Relaxed structures from a DFT study of these cases:
- an O vacancy with added H near the interface of amorphous HfO2 on amorphous In2O3
- an O vacancy near the interface of amorphous HfO2 on amorphous In2O3

They can include metastable forms and reference structures, such as a clean host or a free molecule. Learned potentials proposed many of the starting structures, and made any amorphous part.

A periodic cell (HHf40In52O157, charge +3), relaxed in HSE06:
250
Lattice="11 0 0 0 11 0 0 0 26.2338" pbc="T T T"
O 7.775 3.723 0.025
O 10.824 9.51 0.018
Hf 5.726 5.378 0.349
O 9.5 7.224 0.341
Hf 7.667 8.146 0.259
O 5.748 9.43 0.31
O 0.072 4.514 0.363
In 1.882 5.642 0.43
O 3.996 6.341 0.429
O 0.993 0.799 0.644
In 9.783 0.278 0.676
O 7.661 0.953 0.768
O 2.722 3.656 1.012
O 2.748 9.635 1.127
In 4.205 8.185 1.334
In 5.675 0.319 1.454
In 0.75 2.899 1.488
O 3.732 1.252 1.645
O 6.575 7.023 1.569
O 8.59 9.426 1.645
In 10.758 8.263 1.906
O 9.858 2.004 1.975
O 1.572 7.13 1.966
In 7.871 2.86 2.113
O 5.589 4.55 2.143
In 2.074 0.127 2.491
O 6.067 1.976 2.699
In 4.184 3.045 2.737
O 0.918 4.663 2.929
O 0.251 10.036 3.049
O 8.181 4.686 3.194
O 4.311 7.45 3.329
O 5.608 10.185 3.284
O 1.292 1.914 3.351
In 7.511 9.316 3.363
In 6.326 6.036 3.463
In 10.118 5.319 3.652
In 2.351 6.383 3.72
O 10.06 7.404 3.708
In 10.226 1.527 4.047
O 8.202 2.043 4.148
O 3.459 4.515 4.144
O 7.186 7.641 4.4
O 2.663 10.557 4.538
In 6.298 0.976 4.657
O 4.305 2.043 4.691
In 1.582 3.573 4.674
In 4.229 9.048 4.794
O 10.403 3.465 4.956
In 0.786 9.559 5.031
O 7.905 10.505 4.973
O 2.254 8.006 5.158
In 8.077 3.772 5.342
O 6.294 5.113 5.399
O 1.267 5.58 5.521
In 8.92 7.551 5.572
O 10.717 0.453 5.724
O 9.184 5.535 5.715
In 4.743 3.744 5.854
O 5.08 10.72 6.136
In 3.205 0.874 6.172
O 6.644 2.495 6.25
O 10.345 8.867 6.432
O 1.829 2.542 6.458
O 4.606 7.97 6.6
In 9.008 10.54 6.698
In 10.769 4.807 6.867
In 2.6 6.726 6.881
O 7.596 7.902 7.14
O 4.113 5.251 7.197
In 5.953 6.394 7.199
O 4.207 2.362 7.503
In 0.355 1.587 7.614
O 9.86 3.118 7.747
O 1.904 10.916 7.67
In 5.709 9.441 7.815
In 6.048 1.479 7.966
O 1.504 4.988 8.106
O 7.419 10.837 8.057
O 10.137 0.089 8.437
O 1.549 7.682 8.377
O 9.828 5.947 8.53
In 2.936 3.622 8.556
O 7.196 5.222 8.598
In 0.472 9.404 8.581
In 8.213 7.237 9.037
O 4.747 10.988 9.032
O 5.945 7.786 9.052
O 1.56 2.127 9.443
In 9.098 3.984 9.483
In 0.645 6.171 9.543
O 9.672 8.792 9.632
In 2.767 0.355 9.663
O 6.531 2.344 9.761
In 8.673 10.872 10.029
O 4.077 4.338 10.066
In 6.105 4.384 10.165
O 1.483 9.924 10.427
O 10.811 4.501 10.589
O 9.469 1.861 10.687
O 6.776 10.121 10.832
In 5.604 0.865 10.978
O 7.949 7.373 11.136
In 5.761 8.056 11.085
In 0.47 2.583 11.243
O 7.974 4.283 11.294
O 3.674 7.451 11.337
O 3.63 1.125 11.449
O 0.64 7.043 11.399
O 5.819 5.917 11.608
In 9.795 8.229 11.691
In 3.764 5.401 11.873
In 2.047 8.563 11.878
O 2.034 4.15 12.021
O 9.118 10.233 12.082
In 8.423 2.592 12.463
O 6.848 1.246 12.58
In 0.255 5.292 12.672
In 7.646 5.902 12.687
O 1.108 1.332 13.009
In 3.079 2.501 13.019
O 10.395 3.453 13.025
O 4.747 3.7 13.008
O 5.885 8.793 13.068
O 9.541 6.671 13.211
In 7.263 10.318 13.204
O 0.223 8.901 13.27
O 3.108 9.058 13.599
In 10.359 10.772 13.645
O 3.881 5.998 14.017
O 9.289 1.51 14.146
O 7.391 3.691 14.219
O 6.452 6.273 14.411
O 0.801 6.248 14.494
Hf 4.66 7.913 14.45
In 2.411 10.748 14.469
O 3.813 1.247 14.606
O 1.681 3.737 14.623
Hf 5.484 4.373 14.719
Hf 0.181 2.534 14.789
O 8.906 9.369 14.8
Hf 10.399 7.714 14.901
O 6.936 0.386 15.233
O 0.573 0.319 15.3
Hf 2.446 5.555 15.459
Hf 8.036 2.356 15.671
O 9.82 3.664 15.788
O 6.037 8.479 15.765
O 3.768 3.98 15.854
O 9.018 6.478 15.941
O 0.938 8.424 15.979
O 3.447 7.258 16.14
O 3.686 10.004 16.069
Hf 5.021 0.655 16.202
O 6.011 2.637 16.3
Hf 7.073 6.934 16.403
O 5.822 5.365 16.632
Hf 8.087 10.214 16.579
O 9.154 0.951 16.697
O 0.995 2.207 16.841
Hf 2.453 8.727 17.077
O 10.092 9.65 17.282
Hf 0.037 0.457 17.384
Hf 2.733 3.093 17.354
Hf 9.467 4.937 17.35
O 1.926 5.085 17.446
O 8.138 3.337 17.548
O 7.857 8.438 17.585
O 6.148 10.613 17.568
O 3.708 1.251 17.654
Hf 6.329 4.058 17.984
O 10.48 6.746 18.126
O 1.69 10.459 18.145
O 7.697 5.722 18.292
O 4.412 3.637 18.452
O 10.773 4.278 18.731
H 3.502 5.549 18.79
O 2.243 7.706 18.845
Hf 9.695 8.54 18.909
O 8.275 10.496 18.878
O 5.636 7.508 18.97
Hf 6.51 9.393 19.131
O 10.527 1.343 19.187
Hf 0.991 5.983 19.221
Hf 3.023 0.307 19.441
O 2.233 2.629 19.5
O 4.263 9.682 19.596
O 3.311 5.611 19.739
O 8.076 8.056 19.955
O 6.149 4.39 20.116
Hf 0.282 2.956 20.19
Hf 3.871 7.695 20.201
Hf 6.98 6.436 20.277
O 10.396 9.901 20.294
Hf 9.01 0.602 20.374
O 4.369 1.445 20.448
Hf 4.179 3.499 20.431
O 10.981 7.446 20.517
O 7.271 1.778 20.701
O 0.57 4.87 21.023
O 8.549 5.212 21.111
O 6.826 10.159 21.105
O 1.914 10.838 21.196
O 9.591 2.531 21.318
O 5.382 7.036 21.39
O 2.58 8.017 21.748
Hf 0.754 9.118 21.66
Hf 5.803 0.805 21.815
Hf 7.504 3.554 21.765
O 3.186 4.386 21.929
O 1.078 2.403 22.075
Hf 9.836 6.507 22.07
O 5.409 2.85 22.242
O 7.839 7.413 22.261
O 9.198 0.127 22.351
O 9.973 8.523 22.701
O 4.217 0.023 22.793
O 6.414 4.946 22.94
Hf 8 9.506 22.891
Hf 2.347 1 22.995
Hf 1.346 4.378 22.982
O 0.727 6.428 23.01
Hf 10.13 1.788 23.316
Hf 6.231 6.918 23.39
O 8.124 2.825 23.516
O 6.776 0.359 23.632
Hf 4.44 4.326 23.553
O 6.1 8.926 23.63
O 4.349 6.398 23.705
O 1.147 9.076 23.736
O 0.678 0.584 23.931
O 2.974 2.754 23.895
O 10.681 3.684 23.901
Hf 2.504 7.315 23.857
O 9.431 6.256 24.08
O 2.443 5.201 24.467
Hf 4.942 10.298 24.605
Hf 10.416 7.973 24.775
O 8.517 9.033 24.808
O 3.474 8.871 24.855
O 3.059 0.392 24.958
O 9.289 1.231 25.085
Hf 7.346 1.849 25.165
O 6.811 6.609 25.324
O 5.075 3.836 25.414
In 9.454 4.673 25.393
O 1.257 7.381 25.526
O 5.421 1.106 25.646
Hf 1.74 10.03 25.622
In 3.548 2.236 25.927

A periodic cell (HHf40In52O157, charge +3), relaxed in HSE06:
250
Lattice="11 0 0 0 11 0 0 0 26.2338" pbc="T T T"
O 7.764 3.731 0.035
O 10.819 9.488 0.023
Hf 7.664 8.125 0.246
O 9.497 7.187 0.322
O 5.747 9.407 0.316
O 0.078 4.513 0.372
Hf 5.754 5.356 0.351
In 1.896 5.628 0.427
O 4.016 6.318 0.417
O 0.987 0.786 0.646
In 9.779 0.26 0.687
O 7.657 0.947 0.78
O 2.722 3.64 1.012
O 2.743 9.629 1.127
In 4.18 8.164 1.322
In 5.673 0.302 1.46
In 0.748 2.89 1.49
O 3.731 1.238 1.65
O 6.609 6.98 1.558
O 8.589 9.407 1.631
In 10.767 8.243 1.897
O 9.856 1.994 1.978
O 1.597 7.125 1.957
In 7.867 2.847 2.124
O 5.591 4.532 2.147
In 2.07 0.118 2.493
O 6.065 1.959 2.708
In 4.185 3.032 2.741
O 0.924 4.659 2.93
O 0.251 10.021 3.043
O 8.182 4.673 3.195
O 1.292 1.907 3.35
O 4.321 7.438 3.318
O 5.61 10.171 3.287
In 7.516 9.307 3.354
In 6.328 6.023 3.462
In 10.119 5.306 3.65
In 2.356 6.371 3.719
O 10.068 7.391 3.696
In 10.226 1.522 4.049
O 3.463 4.507 4.144
O 8.203 2.036 4.157
O 7.193 7.631 4.391
O 2.663 10.55 4.537
In 6.299 0.965 4.663
O 4.303 2.037 4.695
In 1.585 3.566 4.674
In 4.234 9.04 4.785
O 10.406 3.459 4.953
In 0.788 9.55 5.026
O 7.912 10.496 4.963
O 2.26 7.998 5.149
In 8.08 3.765 5.351
O 6.298 5.107 5.4
O 1.272 5.576 5.52
In 8.922 7.545 5.565
O 10.72 0.445 5.722
O 9.188 5.53 5.71
In 4.745 3.738 5.855
O 5.08 10.714 6.13
In 3.204 0.867 6.172
O 6.641 2.49 6.253
O 10.347 8.859 6.425
O 1.829 2.538 6.458
O 4.608 7.965 6.592
In 9.01 10.531 6.693
In 10.774 4.808 6.865
In 2.605 6.724 6.879
O 7.599 7.899 7.132
O 4.116 5.248 7.193
In 5.955 6.39 7.197
O 4.205 2.358 7.505
In 0.352 1.587 7.611
O 9.856 3.12 7.738
O 1.904 10.915 7.668
In 5.71 9.44 7.811
In 6.046 1.476 7.971
O 7.419 10.837 8.043
O 1.507 4.991 8.105
O 10.136 0.089 8.432
O 1.558 7.685 8.374
O 9.834 5.953 8.517
In 2.936 3.622 8.554
O 7.204 5.217 8.594
In 0.477 9.406 8.58
In 8.219 7.239 9.029
O 5.942 7.78 9.043
O 4.745 10.984 9.027
O 1.557 2.131 9.437
In 9.094 3.99 9.474
In 0.645 6.177 9.54
O 9.677 8.793 9.624
In 2.768 0.36 9.66
O 6.528 2.341 9.764
In 8.673 10.879 10.025
O 4.08 4.353 10.053
In 6.107 4.384 10.162
O 1.485 9.929 10.425
O 10.803 4.513 10.582
O 9.469 1.87 10.679
O 6.784 10.123 10.805
In 5.606 0.857 10.983
O 7.954 7.375 11.125
In 5.779 8.069 11.076
In 0.466 2.597 11.234
O 7.973 4.284 11.288
O 3.632 1.135 11.44
O 0.647 7.052 11.396
O 3.69 7.471 11.38
O 5.824 5.925 11.597
In 9.794 8.241 11.684
In 3.769 5.408 11.862
In 2.045 8.578 11.885
O 2.033 4.161 11.991
O 9.12 10.248 12.076
In 8.421 2.598 12.459
O 6.856 1.242 12.578
In 0.26 5.303 12.669
In 7.647 5.901 12.681
O 1.105 1.343 12.997
In 3.077 2.519 13.003
O 10.391 3.469 13.018
O 4.752 3.706 12.997
O 5.897 8.816 13.054
O 9.537 6.683 13.202
In 7.281 10.328 13.233
O 0.212 8.918 13.26
O 3.108 9.086 13.601
In 10.37 10.8 13.631
O 3.882 5.98 14.01
O 9.29 1.533 14.149
O 7.385 3.716 14.211
O 6.442 6.291 14.392
Hf 4.66 7.902 14.405
O 0.793 6.274 14.489
In 2.417 10.784 14.461
O 3.826 1.275 14.587
O 1.677 3.767 14.58
Hf 5.47 4.387 14.715
Hf 0.181 2.566 14.787
O 8.886 9.405 14.795
Hf 10.384 7.732 14.891
O 6.935 0.431 15.246
O 0.573 0.359 15.295
Hf 2.434 5.572 15.455
Hf 8.031 2.392 15.671
O 5.994 8.487 15.749
O 9.824 3.695 15.791
O 3.748 3.992 15.87
O 9.002 6.497 15.931
O 0.906 8.473 15.955
O 3.415 7.298 16.081
O 3.663 10.072 16.086
Hf 5.006 0.694 16.208
O 6 2.683 16.3
Hf 7.057 6.963 16.388
O 5.805 5.399 16.616
Hf 8.086 10.26 16.588
O 9.151 0.997 16.707
O 1.007 2.249 16.845
Hf 2.438 8.759 17.04
O 10.081 9.695 17.287
Hf 0.039 0.498 17.375
Hf 2.729 3.157 17.396
Hf 9.467 4.967 17.354
O 1.88 5.116 17.426
O 8.124 3.378 17.544
O 7.842 8.469 17.569
O 6.143 10.637 17.56
O 3.708 1.304 17.666
Hf 6.31 4.102 17.974
O 10.467 6.78 18.104
O 1.679 10.49 18.133
O 7.679 5.75 18.288
O 4.397 3.699 18.499
O 10.769 4.303 18.753
O 2.236 7.757 18.796
Hf 9.693 8.555 18.894
O 8.261 10.519 18.885
O 5.628 7.523 18.965
Hf 6.497 9.406 19.118
O 10.532 1.364 19.193
Hf 1.012 6.007 19.196
Hf 3.007 0.312 19.424
O 2.249 2.621 19.551
O 4.253 9.704 19.562
O 8.075 8.065 19.941
O 3.037 5.758 19.995
O 6.161 4.368 20.13
Hf 0.276 2.973 20.212
Hf 3.851 7.714 20.163
Hf 6.982 6.445 20.27
O 10.4 9.907 20.288
Hf 9.027 0.602 20.375
O 4.432 1.387 20.417
Hf 4.233 3.38 20.438
O 10.997 7.449 20.511
O 7.28 1.76 20.724
H 2.972 5.397 20.917
O 0.517 4.866 21.08
O 8.547 5.203 21.102
O 6.817 10.128 21.114
O 1.913 10.855 21.197
O 9.589 2.531 21.332
O 5.365 7.014 21.367
Hf 0.759 9.122 21.656
Hf 5.831 0.768 21.841
Hf 7.511 3.546 21.765
O 2.595 8.072 21.757
O 3.183 4.315 21.918
Hf 9.867 6.476 22.046
O 1.059 2.392 22.103
O 7.834 7.39 22.245
O 5.402 2.818 22.251
O 9.2 0.111 22.354
O 9.978 8.498 22.688
O 4.219 0.022 22.803
Hf 8.01 9.474 22.881
Hf 2.337 0.983 23.007
Hf 1.319 4.344 23.032
O 6.406 4.919 22.955
O 0.75 6.418 23.018
Hf 10.118 1.772 23.33
Hf 6.216 6.904 23.364
O 8.116 2.801 23.52
Hf 4.445 4.303 23.569
O 6.102 8.908 23.632
O 6.785 0.333 23.652
O 4.33 6.372 23.663
O 1.139 9.071 23.74
O 2.962 2.743 23.903
O 10.668 3.666 23.944
Hf 2.504 7.315 23.852
O 0.672 0.569 23.95
O 9.447 6.238 24.057
O 2.451 5.183 24.477
Hf 4.943 10.28 24.611
Hf 10.421 7.955 24.76
O 8.526 9.011 24.798
O 3.475 8.858 24.862
O 3.058 0.378 24.963
O 9.28 1.213 25.098
Hf 7.343 1.839 25.174
O 6.803 6.598 25.302
O 5.082 3.811 25.415
In 9.445 4.705 25.429
O 1.262 7.371 25.527
Hf 1.729 10.021 25.625
O 5.419 1.088 25.652
In 3.546 2.216 25.935

A periodic cell (HHf40In52O157, net moment 1 μB), relaxed in HSE06:
250
Lattice="11 0 0 0 11 0 0 0 26.2338" pbc="T T T"
O 10.86 9.466 0.012
O 9.516 7.142 0.293
Hf 7.721 8.088 0.26
O 5.78 9.44 0.273
O 0.012 4.501 0.363
Hf 5.542 5.51 0.355
O 3.842 6.451 0.52
O 1.021 0.823 0.573
In 9.821 0.214 0.657
O 7.729 0.809 0.716
In 1.767 5.667 0.657
O 2.717 3.659 0.983
O 2.744 9.697 1.101
In 5.732 0.334 1.404
In 0.755 2.875 1.415
In 4.232 8.295 1.408
O 3.786 1.275 1.602
O 6.469 7.12 1.602
O 8.636 9.312 1.693
O 9.876 1.958 1.919
In 10.721 8.326 1.934
In 7.938 2.895 2.052
O 5.581 4.608 2.114
O 1.513 7.253 2.078
In 2.106 0.158 2.463
O 6.129 2.02 2.608
In 4.21 3.074 2.703
O 0.999 4.758 2.857
O 8.309 4.802 2.853
O 0.212 10.159 3.052
O 5.636 10.222 3.245
O 1.34 1.961 3.28
In 6.588 5.918 3.436
O 4.201 7.593 3.38
In 7.482 9.261 3.384
In 10.15 5.332 3.608
In 2.356 6.485 3.805
O 10.087 7.439 3.763
In 10.257 1.507 3.963
O 8.233 2.137 4.132
O 3.495 4.53 4.149
O 7.22 7.584 4.441
O 2.655 10.604 4.511
In 6.337 1.014 4.587
O 4.372 2.042 4.649
In 1.598 3.625 4.631
O 10.463 3.469 4.806
In 4.198 9.093 4.862
O 7.903 10.541 4.935
In 0.77 9.619 5.033
O 2.219 8.084 5.29
O 6.42 5.024 5.405
O 1.309 5.607 5.547
In 8.286 3.599 5.645
O 9.212 5.496 5.637
In 8.977 7.525 5.648
O 10.691 0.498 5.694
In 4.786 3.757 5.818
In 3.202 0.905 6.144
O 5.061 10.708 6.17
O 6.675 2.403 6.272
O 1.825 2.564 6.406
O 10.343 8.932 6.461
O 4.608 7.947 6.637
In 8.976 10.571 6.681
In 10.784 4.955 6.941
In 2.623 6.773 6.987
In 6.008 6.373 7.142
O 4.17 5.242 7.22
O 7.575 7.886 7.152
In 0.335 1.619 7.531
O 4.199 2.384 7.473
O 9.649 3.164 7.471
O 1.878 10.947 7.641
In 5.987 1.413 7.937
In 5.687 9.38 7.874
O 1.545 5.044 8.135
O 7.388 10.788 8.093
O 10.024 6.422 8.251
O 10.114 0.152 8.398
In 2.967 3.662 8.549
O 1.645 7.73 8.537
O 7.277 5.165 8.619
In 0.404 9.367 8.569
O 4.698 10.991 9.046
In 8.256 7.213 9.055
O 5.956 7.706 9.099
O 1.504 2.215 9.372
In 8.741 3.584 9.384
In 2.669 0.409 9.631
In 0.627 6.142 9.635
O 6.597 2.392 9.674
O 9.586 8.882 9.663
In 8.62 10.838 9.986
O 10.447 4.46 10.123
O 4.051 4.254 10.167
In 6.044 4.485 10.188
O 1.381 10.011 10.439
O 9.335 1.862 10.639
In 5.577 0.842 10.917
O 6.669 10.034 10.883
In 0.381 2.916 11.105
In 5.676 8.033 11.147
O 7.941 7.34 11.159
O 3.584 7.455 11.263
O 3.604 1.176 11.381
O 7.823 4.281 11.352
O 0.489 7.155 11.424
O 1.716 4.683 11.637
O 5.743 5.934 11.713
In 9.714 8.295 11.761
In 2.009 8.619 11.833
In 3.67 5.44 11.943
O 9.056 10.309 12.034
In 8.289 2.595 12.442
O 6.752 1.189 12.549
O 0.962 1.603 12.747
In 7.661 5.925 12.715
O 10.249 3.695 12.922
In 0.225 5.528 12.904
In 3.041 2.292 13.068
O 4.48 3.727 13.121
O 5.834 8.676 13.188
In 7.211 10.245 13.188
In 10.506 0.021 13.3
O 0.187 9.067 13.253
O 9.511 6.815 13.368
O 3.114 9.116 13.528
O 9.271 1.562 14.022
O 7.212 3.455 14.213
O 3.967 6.108 14.157
O 1.651 3.902 14.268
O 3.655 1.057 14.639
Hf 0.134 2.68 14.594
O 6.72 6.003 14.568
O 8.712 9.293 14.643
O 0.765 6.404 14.748
Hf 4.513 8.115 14.684
Hf 5.429 4.309 14.799
In 2.25 10.479 14.785
O 0.515 0.59 15.137
Hf 10.411 8.018 15.067
O 6.884 0.328 15.202
Hf 2.452 5.508 15.495
Hf 7.947 2.179 15.623
O 1.162 8.875 15.637
O 9.69 3.604 15.687
O 6.154 8.408 15.844
O 3.625 3.869 15.95
O 3.836 9.769 16.06
Hf 4.935 0.606 16.209
O 9.182 6.489 16.244
O 5.913 2.58 16.291
O 3.325 7.213 16.302
Hf 7.119 6.815 16.449
Hf 8.089 10.036 16.464
O 9.158 0.783 16.589
O 0.931 2.505 16.632
O 5.714 5.326 16.707
O 10.002 9.23 16.847
Hf 9.383 4.737 17.287
Hf 2.211 8.547 17.282
Hf 0.096 0.838 17.37
O 1.874 5.124 17.423
O 8.056 3.204 17.489
O 6.219 10.687 17.567
O 3.693 1.118 17.682
Hf 2.625 3.16 17.651
O 7.824 8.346 17.753
O 1.451 10.45 17.847
Hf 6.265 3.96 17.999
O 0.665 7.452 18.102
O 7.647 5.582 18.265
O 4.444 3.404 18.577
O 10.667 4.496 18.757
Hf 9.929 8.583 18.8
O 8.541 10.331 18.79
O 10.111 1.567 19.035
O 1.554 1.711 18.993
O 3.01 9.003 19.117
Hf 6.646 9.552 19.093
O 5.828 7.723 19.251
Hf 2.875 0.109 19.352
Hf 1.206 5.823 19.352
O 2.224 3.979 19.636
H 3.139 6.539 19.675
O 8.994 7.219 19.915
Hf 0.269 2.928 20.138
O 6.136 4.413 20.122
O 10.523 9.866 20.245
O 4.892 10.162 20.205
Hf 7.112 6.357 20.255
Hf 8.992 0.538 20.415
O 7.212 1.706 20.607
Hf 4.18 3.514 20.555
O 0.473 7.384 20.609
Hf 4.142 8.056 20.554
O 3.844 1.527 20.671
O 7.276 10.163 21.022
O 0.304 4.873 21.151
O 1.931 10.72 21.223
O 9.632 2.415 21.339
O 8.461 5.064 21.251
O 5.439 6.799 21.477
Hf 5.695 0.611 21.596
Hf 0.841 9.051 21.73
Hf 7.449 3.43 21.818
Hf 9.897 6.481 21.84
O 1.177 2.436 21.942
O 3.262 4.63 21.936
O 7.812 7.492 22.046
O 2.783 8.073 22.016
O 5.404 2.737 22.182
O 9.351 0.06 22.372
O 10.011 8.464 22.639
Hf 2.485 1.022 22.849
O 4.247 10.914 22.786
Hf 8.073 9.497 22.887
Hf 1.36 4.403 22.978
O 6.423 4.801 23.073
O 0.721 6.428 23.118
Hf 10.23 1.728 23.293
Hf 6.415 6.809 23.397
O 6.789 0.276 23.467
O 8.219 2.741 23.505
Hf 4.437 4.364 23.621
O 6.132 8.839 23.585
O 0.828 0.564 23.828
O 3.021 2.778 23.812
O 1.132 8.992 23.834
O 10.796 3.595 23.948
O 9.319 6.199 23.919
O 4.526 6.415 23.957
Hf 2.583 7.264 24.007
O 2.523 5.176 24.442
Hf 5.004 10.256 24.584
Hf 10.461 7.828 24.713
O 8.548 8.933 24.794
O 3.136 0.425 24.905
O 3.482 8.896 24.91
O 9.368 1.065 25.011
Hf 7.446 1.732 25.116
In 9.445 4.645 25.296
O 6.873 6.53 25.393
O 5.02 3.876 25.505
O 5.501 1.092 25.573
O 1.241 7.25 25.589
Hf 1.751 10.103 25.562
In 3.58 2.239 25.891
O 7.898 3.515 26.16

A periodic cell (Hf40In52O158), relaxed in r2SCAN:
250
Lattice="11 0 0 0 11 0 0 0 26.2338" pbc="T T T"
O 9.476 7.074 0.204
Hf 7.668 8.085 0.208
O 0.059 4.531 0.33
Hf 5.709 5.325 0.335
O 5.783 9.392 0.256
In 1.877 5.651 0.42
O 3.991 6.309 0.423
O 0.997 0.738 0.62
In 9.806 0.233 0.67
O 7.67 0.892 0.765
O 2.713 3.64 1.002
O 2.769 9.578 1.118
In 5.683 0.276 1.441
In 4.275 8.153 1.363
In 0.732 2.908 1.469
O 3.73 1.205 1.634
O 6.552 7.018 1.552
O 8.633 9.322 1.592
O 9.848 2.01 1.93
In 10.734 8.255 1.875
O 1.551 7.142 1.95
In 7.857 2.871 2.116
O 5.602 4.508 2.129
In 2.072 0.097 2.48
O 6.059 1.945 2.678
In 4.167 3.014 2.737
O 0.925 4.674 2.912
O 0.194 10.076 3.024
O 8.168 4.703 3.173
O 5.597 10.103 3.233
O 1.3 1.911 3.322
O 4.324 7.372 3.344
In 7.534 9.266 3.332
In 6.308 6.004 3.477
In 10.106 5.329 3.648
In 2.345 6.373 3.716
O 10.03 7.435 3.696
In 10.223 1.48 4.005
O 8.196 2.031 4.132
O 3.473 4.496 4.148
O 7.136 7.629 4.429
O 2.661 10.547 4.514
In 6.306 0.947 4.655
O 4.315 2.002 4.686
In 1.571 3.565 4.668
In 4.243 9.018 4.796
O 10.391 3.449 4.925
O 7.922 10.481 4.943
In 0.771 9.556 5.022
O 2.251 8.007 5.151
In 8.129 3.73 5.407
O 6.319 5.082 5.428
O 1.272 5.583 5.524
In 8.899 7.58 5.591
O 10.726 0.463 5.728
O 9.186 5.557 5.703
In 4.751 3.717 5.856
O 5.084 10.676 6.129
In 3.2 0.853 6.174
O 6.659 2.458 6.266
O 1.85 2.574 6.47
O 10.359 8.868 6.484
O 4.58 7.927 6.631
In 8.999 10.552 6.701
In 10.775 4.872 6.885
In 2.612 6.743 6.908
O 4.114 5.21 7.236
In 5.966 6.368 7.211
O 7.565 7.945 7.157
O 4.209 2.334 7.521
In 0.333 1.642 7.596
O 9.8 3.172 7.705
O 1.893 10.939 7.68
In 5.696 9.422 7.833
In 6.056 1.487 8.009
O 1.497 5.037 8.145
O 7.416 10.834 8.1
O 10.128 0.144 8.445
O 1.604 7.734 8.44
In 2.956 3.662 8.541
O 9.835 6.033 8.516
O 7.217 5.222 8.649
In 0.455 9.431 8.564
In 8.207 7.296 9.074
O 5.959 7.764 9.098
O 4.737 10.985 9.077
O 1.533 2.202 9.432
In 9.046 4.054 9.47
In 0.643 6.242 9.588
In 2.731 0.408 9.66
O 9.671 8.821 9.656
O 6.536 2.374 9.812
In 8.653 10.937 10.007
O 4.056 4.331 10.132
In 6.089 4.426 10.235
O 1.407 10.007 10.47
O 10.734 4.629 10.631
O 9.443 1.957 10.695
O 6.754 10.13 10.906
In 5.567 0.887 11.008
In 5.741 8.079 11.133
In 0.44 2.737 11.21
O 7.951 7.424 11.204
O 3.654 7.461 11.224
O 7.957 4.38 11.346
O 3.579 1.144 11.473
O 0.654 7.113 11.48
O 5.8 5.945 11.723
In 9.816 8.288 11.742
In 2.099 8.63 11.846
In 3.726 5.445 11.915
O 9.144 10.303 12.021
O 1.98 4.233 12.082
In 8.383 2.676 12.473
O 6.824 1.301 12.604
In 0.238 5.423 12.807
In 7.683 5.988 12.773
O 0.977 1.496 12.93
In 3.013 2.471 13.048
O 10.316 3.607 13.101
O 4.681 3.685 13.067
O 5.886 8.809 13.134
In 7.29 10.342 13.176
O 9.575 6.837 13.343
O 0.285 9.049 13.367
In 10.457 10.981 13.42
O 3.176 8.998 13.59
O 9.252 1.572 14.146
O 3.905 6.071 14.068
O 7.374 3.772 14.254
O 6.451 6.372 14.486
O 3.613 1.145 14.626
Hf 4.725 8.009 14.581
O 1.632 3.838 14.664
Hf 5.462 4.448 14.716
O 0.799 6.412 14.681
O 8.837 9.411 14.695
In 2.293 10.483 14.658
Hf 0.143 2.616 14.785
Hf 10.47 7.968 15.07
O 0.502 0.419 15.242
O 6.889 0.407 15.184
Hf 2.465 5.61 15.522
Hf 7.987 2.357 15.676
O 9.781 3.678 15.833
O 6.243 8.607 15.836
O 3.758 3.98 15.864
O 1.23 8.759 15.898
O 9.022 6.557 15.99
O 3.917 9.873 16.015
Hf 4.989 0.72 16.12
O 5.954 2.663 16.235
O 3.517 7.252 16.254
Hf 7.114 6.941 16.471
Hf 8.028 10.129 16.466
O 5.8 5.403 16.633
O 9.06 0.894 16.706
O 0.948 2.2 16.859
O 10.073 9.508 17.014
Hf 2.642 8.777 17.217
Hf 10.974 0.44 17.304
Hf 2.707 3.088 17.345
O 1.885 5.029 17.435
Hf 9.454 4.96 17.358
O 8.061 3.345 17.543
O 3.61 1.173 17.56
O 6.171 10.794 17.555
O 7.868 8.458 17.735
Hf 6.24 4.067 17.977
O 10.622 6.774 17.991
O 1.602 10.452 18.12
O 7.665 5.713 18.289
O 4.425 3.391 18.465
O 10.712 4.284 18.748
O 4.225 5.957 18.911
O 2.24 7.668 18.858
Hf 9.806 8.521 18.86
O 8.362 10.418 18.93
O 10.527 1.35 19.134
O 5.881 7.707 19.101
Hf 6.478 9.589 19.073
Hf 1.072 5.958 19.188
O 4.136 9.633 19.324
Hf 2.952 0.333 19.401
O 2.21 2.541 19.501
O 3.203 5.427 19.829
O 6.165 4.308 20.129
O 8.665 7.491 20.061
Hf 3.968 7.581 20.114
Hf 0.272 2.949 20.183
O 10.484 9.896 20.232
Hf 7 6.368 20.251
Hf 9.079 0.591 20.377
O 4.396 1.348 20.398
Hf 4.186 3.423 20.444
O 0.18 7.443 20.466
O 7.283 1.684 20.703
O 0.576 4.861 20.997
O 6.735 10.067 21.08
O 8.505 5.118 21.173
O 1.927 10.836 21.178
O 9.59 2.514 21.3
O 5.36 6.832 21.387
Hf 0.844 9.078 21.614
O 2.664 7.988 21.74
Hf 5.786 0.756 21.826
Hf 7.483 3.484 21.77
Hf 9.756 6.606 21.842
O 3.129 4.255 21.949
O 1.043 2.384 22.087
O 5.368 2.779 22.233
O 7.74 7.479 22.186
O 9.184 0.104 22.333
O 9.963 8.555 22.606
O 4.195 10.976 22.783
Hf 7.965 9.487 22.894
Hf 2.319 0.966 23.015
Hf 1.258 4.403 22.965
O 6.398 4.84 23.002
O 0.658 6.466 22.997
Hf 10.118 1.777 23.326
Hf 6.239 6.83 23.369
O 8.104 2.728 23.498
O 6.771 0.282 23.621
Hf 4.391 4.273 23.563
O 6.068 8.848 23.642
O 4.352 6.347 23.723
O 1.171 9.067 23.674
Hf 2.526 7.295 23.791
O 0.648 0.56 23.94
O 2.965 2.685 23.934
O 10.638 3.676 23.92
O 9.336 6.264 23.903
O 2.407 5.184 24.425
Hf 10.424 7.896 24.64
Hf 4.934 10.241 24.601
O 3.484 8.803 24.839
O 8.526 8.987 24.765
O 3.042 0.308 24.955
O 9.279 1.179 25.08
Hf 7.346 1.822 25.185
O 6.825 6.529 25.308
O 5.032 3.791 25.424
In 9.404 4.809 25.399
O 1.268 7.393 25.48
O 5.418 1.069 25.623
Hf 1.74 9.922 25.626
In 3.516 2.167 25.941
O 7.748 3.704 26.226
O 10.802 9.432 26.196
